Crystal record: CaAl2C2 (P2/m)

This crystal was modelled from CaGa2C2 (P2/m; itself a randomly generated crystal) by replacing Ga by Al.

Method
VASP relaxed the cell in r2SCAN, with PBE PAW potentials (C, Al, Ca_sv), a 520 eV cutoff, Gaussian smearing of 0.1 eV. A copy was also relaxed with PBE (VASP), the machine-learned potential MACE-MPA-0 and PBEsol (GPAW).

Computing times, on virtual CPUs of a shared server
Method | k-points | One run
r2SCAN (VASP) | 10×12×7 | not given
r2SCAN (GPAW) | 10×12×7 | 2.2 min on 8 CPUs
PBE (VASP) | 10×12×7 | not given
PBEsol (GPAW) | 10×12×7 | 3.5 min on 2 CPUs
MACE-MPA-0 | n/a | under 1 s on 1 CPU
One run is the wall time to compute the 5-atom cell from scratch, at fixed geometry with those k-points, plus any analysis of its bands, orbitals and charges, which differs between methods.

The density of states is a broadened average over interpolated bands, and can be 20% or more from the value at the Fermi level itself. The formation energy's elemental references include diamond-cubic C.

Structure
The crystal is monoclinic (P2/m). Its primitive cell in JSON:
{"lattice_angstrom": [[4.2407, 0.0, -0.0761], [0.0, 3.1775, 0.0], [-1.6623, 0.0, 5.4627]], "species": ["C", "C", "Ca", "Al", "Al"], "fractional": [[0.0, 0.5, 0.0], [0.5, 0.0, 0.5], [0.0, 0.5, 0.5], [0.287, 0.0, 0.152], [0.713, 0.0, 0.848]]}

Properties
Property | Method and value
Formation energy (eV/atom) | r2SCAN gives 0.051, PBE gives 0.145, MACE-MPA-0 gives 0.147, PBEsol gives 0.202
Volume per atom (Å³) | r2SCAN gives 14.64, PBE gives 14.80, MACE-MPA-0 gives 14.70, PBEsol gives 14.50
Bulk modulus (GPa) | MACE-MPA-0 gives 104
Density of states at E_F (states/eV per atom) | r2SCAN gives 0.26, PBE gives 0.27, PBEsol gives 0.26
Shear modulus (GPa) | MACE-MPA-0 gives 54
Debye temperature from elasticity (K) | MACE-MPA-0 gives 609
Highest phonon at Γ (cm⁻¹) | PBE gives 864, MACE-MPA-0 gives 849

It has no band gap in r2SCAN.

Stability
At 0 K, PBE finds no imaginary vibration at the zone centre. In r2SCAN it is unstable against its elements.